Relaxed point defects in Y2ZnSe4 (Pnma)

Each is one defect in a periodic cell, named by the atoms that it adds and removes. Nearby atoms may have rearranged, and its site needn't be the most stable one. Unless it was free, the lattice is the bulk crystal's, which may come from another functional.

Zn in place of one Se atom (Se31Y16Zn9, charge +3, atomic moments summing to 0.5 μB), loosely relaxed in r2SCAN+rVV10:
56
Lattice="0 8.1738 -6.5776 0 8.1738 6.5776 14.05 0 0" pbc="T T T"
Se 9.373 8.3 -4.921
Se 13.057 10.205 -4.911
Se 5.764 6.183 -4.791
Zn 0.922 10.855 -3.669
Y 7.134 4.154 -3.319
Y 3.369 6.07 -3.251
Y 7.051 8.219 -3.27
Y 10.684 10.212 -3.262
Zn 12.726 6.146 -2.659
Se 1.004 6.173 -1.75
Se 8.251 10.278 -1.768
Se 4.764 4.275 -1.682
Se 4.613 8.136 -1.749
Se 11.68 4.176 -1.606
Se 8.062 6.201 -1.594
Se 11.658 8.093 -1.599
Se 11.681 12.309 -1.563
Se 1.057 14.271 -1.619
Se 1.274 10.244 -1.455
Se 4.558 12.536 -1.524
Se 1.36 1.952 -1.423
Zn 5.82 6.298 -0.609
Zn 5.979 14.424 -0.589
Y 3.888 2.201 -0.163
Y 0.019 4.094 -0.103
Y 14 8.167 -0.022
Y 3.752 10.202 -0.009
Y 10.357 6.136 0.055
Y 13.96 12.217 0.102
Zn 3.076 14.041 0.056
Y 10.324 14.304 0.076
Zn 8.266 2.09 0.637
Zn 8.286 10.185 0.619
Se 12.861 6.079 1.513
Se 12.813 14.364 1.518
Se 2.419 3.954 1.578
Se 2.359 8.277 1.558
Se 6.016 10.292 1.622
Se 9.428 12.149 1.641
Se 5.971 2.079 1.658
Se 9.366 4.021 1.708
Se 9.374 8.267 1.698
Se 2.35 12.132 1.69
Se 5.755 6.174 1.778
Se 13.04 10.164 1.763
Zn 1.212 10.053 2.759
Y 3.31 6.183 3.147
Y 7.029 4.142 3.293
Y 7.013 8.235 3.278
Y 10.679 10.239 3.318
Zn 12.661 6.03 3.878
Se 8.255 10.256 4.817
Se 8.116 6.188 4.908
Se 11.634 8.021 4.892
Se 4.616 8.063 4.952
Y 13.85 8.177 6.45

Zn in place of one Se atom (Se31Y16Zn9, charge +1, atomic moments summing to 0.5 μB), relaxed in r2SCAN+rVV10:
56
Lattice="0 8.1738 -6.5776 0 8.1738 6.5776 14.05 0 0" pbc="T T T"
Se 9.376 8.27 -4.903
Se 13.029 10.24 -4.887
Se 5.742 6.128 -4.793
Zn 1.321 10.176 -4.051
Y 7.02 8.178 -3.283
Y 10.701 10.221 -3.258
Y 3.347 5.979 -3.223
Zn 12.72 6.148 -2.679
Se 8.261 10.222 -1.766
Se 0.981 6.144 -1.736
Se 4.615 8.066 -1.725
Se 4.649 12.354 -1.695
Se 4.751 4.158 -1.641
Se 11.651 4.191 -1.619
Se 8.045 6.146 -1.604
Se 11.668 8.095 -1.602
Se 1.282 10.2 -1.604
Se 11.698 12.379 -1.631
Se 8.049 14.312 -1.603
Se 1.281 2.026 -1.49
Zn 5.793 6.195 -0.604
Zn 5.814 14.228 -0.617
Y 13.982 0.049 0.021
Y 3.676 2.187 0.019
Y 14.015 4.102 -0.04
Y 10.351 6.142 0.046
Y 0.009 8.19 -0.03
Y 3.694 10.202 -0.049
Y 0.002 12.228 -0.037
Y 10.365 14.312 0.032
Zn 8.284 2.051 0.621
Zn 8.264 10.181 0.635
Zn 2.935 15.407 0.585
Se 12.813 6.145 1.505
Se 12.823 14.297 1.501
Se 5.985 2.039 1.614
Se 2.331 4.071 1.587
Se 2.366 8.265 1.601
Se 5.99 10.219 1.633
Se 2.365 12.14 1.595
Se 9.406 12.149 1.642
Se 9.368 4 1.678
Se 9.359 8.247 1.719
Se 13.043 10.216 1.678
Se 5.768 6.17 1.797
Zn 1.26 10.186 2.675
Y 3.32 6.144 3.245
Y 7.022 4.095 3.287
Y 7.012 8.196 3.335
Y 10.726 10.221 3.294
Y 7.086 12.271 3.258
Zn 12.794 6.148 3.902
Se 8.294 10.233 4.799
Se 1.054 6.178 4.948
Se 4.586 8.05 5.035
Se 11.704 8.097 4.964

Zn in place of one Se atom (Se31Y16Zn9, charge -1, atomic moments summing to 0.5 μB), loosely relaxed in r2SCAN+rVV10:
56
Lattice="0 8.1738 -6.5776 0 8.1738 6.5776 14.05 0 0" pbc="T T T"
Y 14.047 8.224 -6.394
Se 2.513 8.211 -5.098
Se 5.73 6.154 -4.853
Se 9.369 8.307 -4.916
Se 13.37 10.223 -4.428
Zn 2.585 10.202 -3.468
Y 3.247 6.116 -3.361
Y 6.998 8.169 -3.309
Y 10.786 10.226 -3.287
Zn 12.779 6.069 -2.574
Zn 0.726 10.229 -1.939
Se 4.637 4.171 -1.777
Se 8.289 10.218 -1.824
Se 8.024 6.079 -1.687
Se 4.631 8.043 -1.727
Se 4.635 12.39 -1.717
Se 0.988 6.071 -1.597
Se 11.624 8.042 -1.598
Se 11.61 12.396 -1.585
Se 0.99 14.359 -1.597
Se 1.153 2.045 -1.48
Se 11.675 4.118 -1.511
Zn 5.754 6.097 -0.69
Zn 5.748 14.337 -0.671
Y 3.263 10.213 -0.42
Y 3.672 2.042 -0.162
Y 10.286 6.113 0.017
Y 10.281 14.338 0.017
Y 13.946 8.157 0.083
Y 13.938 12.28 0.088
Y 14.042 4.037 0.181
Zn 8.218 2.046 0.59
Zn 8.165 10.209 0.578
Se 5.858 10.219 1.437
Se 2.508 4.039 1.482
Se 5.948 2.046 1.589
Se 12.703 6.106 1.588
Se 2.309 8.295 1.56
Se 2.305 12.134 1.555
Se 9.347 12.148 1.632
Se 12.7 14.334 1.589
Se 9.361 3.964 1.653
Se 5.733 6.113 1.709
Se 9.352 8.282 1.651
Se 12.963 10.216 1.767
Zn 1.226 10.212 2.681
Y 6.93 8.216 3.146
Y 6.937 12.223 3.142
Y 3.252 6.133 3.211
Y 6.997 4.1 3.27
Y 10.642 10.221 3.343
Zn 12.781 6.184 4.005
Se 4.628 8.083 4.801
Se 8.173 10.219 4.757
Se 8.015 6.192 4.899
Se 11.69 8.146 5.058

One interstitial Zn atom (Se64Y32Zn17, charge +2), relaxed in r2SCAN+rVV10:
113
Lattice="0 -8.1738 -13.1553 0 8.1738 -13.1553 14.05 -8.1738 0" pbc="T T T"
Y 14.025 -8.153 -26.293
Y 7.08 -4.052 -23.075
Y 3.301 -1.985 -23.075
Y 10.75 -6.122 -22.992
Se 8.285 -6.108 -21.524
Se 4.707 -3.909 -21.478
Se 1.004 -2.053 -21.418
Se 4.66 -0.06 -21.429
Se 11.673 -8.256 -21.327
Se 11.69 -3.99 -21.335
Se 8.058 -2.025 -21.347
Se 1.277 2.051 -21.245
Zn 5.794 -1.965 -20.364
Y 3.564 -5.795 -19.884
Y 10.352 -2.051 -19.703
Y 0.004 0.009 -19.747
Y 0.003 4.082 -19.733
Zn 8.329 -6.165 -19.142
Se 12.781 -10.191 -18.21
Se 5.949 -6.212 -18.195
Se 9.33 -4.199 -18.063
Se 2.311 -4.057 -18.131
Se 2.36 0.096 -18.12
Se 9.375 -8.092 -18.042
Se 13.045 -6.124 -18.046
Se 5.761 -2.074 -17.965
Zn 1.273 2.05 -17.061
Zn 1.316 -6.001 -17.034
Y 7.047 -0.025 -16.472
Y 10.745 -6.117 -16.432
Y 7.007 -4.08 -16.408
Y 3.342 -1.97 -16.423
Y 7.113 -8.2 -16.344
Zn 12.783 -10.204 -15.809
Zn 12.747 -2.024 -15.824
Se 4.667 -8.272 -14.89
Se 8.296 -6.121 -14.933
Se 8.325 1.983 -14.91
Se 11.698 -12.167 -14.769
Se 11.691 -8.247 -14.762
Se 4.642 -3.984 -14.838
Se 11.682 -3.99 -14.775
Se 8.029 -2.07 -14.759
Se 1.018 -2.033 -14.84
Se 4.7 -0.059 -14.823
Se 11.673 -0.079 -14.758
Se 4.687 4.164 -14.823
Se 0.984 6.153 -14.834
Se 8.052 -10.249 -14.727
Se 1.273 -6.132 -14.663
Se 1.276 2.056 -14.662
Zn 5.748 -10.203 -13.777
Zn 5.749 -2.035 -13.765
Y 3.71 -6.13 -13.188
Y 0.009 -4.074 -13.158
Y 14.043 -4.086 -13.152
Y 0.013 0.014 -13.156
Y 10.399 -10.208 -13.126
Y 10.359 -2.046 -13.14
Y 3.696 2.042 -13.15
Zn 8.32 -6.153 -12.528
Zn 8.312 2.033 -12.507
Se 12.821 -10.205 -11.635
Se 2.365 -8.059 -11.569
Se 6.026 -6.143 -11.588
Se 2.39 -4.167 -11.559
Se 12.786 -2.041 -11.641
Se 2.373 4.022 -11.555
Se 13.053 -14.278 -11.458
Se 9.43 -12.357 -11.495
Se 9.404 -8.096 -11.474
Se 13.03 -6.124 -11.478
Se 9.406 -4.187 -11.5
Se 2.378 0.104 -11.512
Se 9.417 0.083 -11.461
Se 6.022 2.049 -11.537
Se 5.761 -10.194 -11.39
Se 5.748 -2.004 -11.358
Zn 1.287 -6.108 -10.488
Zn 1.262 2.077 -10.524
Y 7.035 -8.163 -9.873
Y 10.72 -6.134 -9.855
Y 7.038 -4.1 -9.934
Y 3.296 -2.071 -9.9
Y 7.078 0.018 -9.884
Zn 12.785 -10.215 -9.238
Zn 12.77 -2.023 -9.242
Se 8.279 -6.108 -8.365
Se 4.646 -4.046 -8.315
Se 1.026 -2.038 -8.252
Se 11.68 -8.263 -8.185
Se 11.644 -3.981 -8.202
Se 8.08 -2.058 -8.228
Se 4.676 -0.072 -8.146
Se 1.186 2.073 -8.118
Zn 5.869 -2.256 -7.286
Y 14.022 -8.181 -6.619
Y 3.699 -6.15 -6.577
Y 13.959 -4.063 -6.588
Y 10.361 -2.039 -6.543
Zn 8.3 -6.125 -5.965
Zn 4.778 -0.136 -5.666
Se 12.806 -10.207 -5.067
Se 6.024 -6.112 -4.959
Se 2.379 -4.165 -4.971
Se 2.426 0.125 -4.958
Se 9.411 -8.07 -4.911
Se 13.109 -6.163 -4.862
Se 9.384 -4.171 -4.885
Se 5.793 -2.123 -4.819
Y 10.757 -6.127 -3.279
Y 7.091 -4.173 -3.197
Y 3.271 -2.128 -3.219
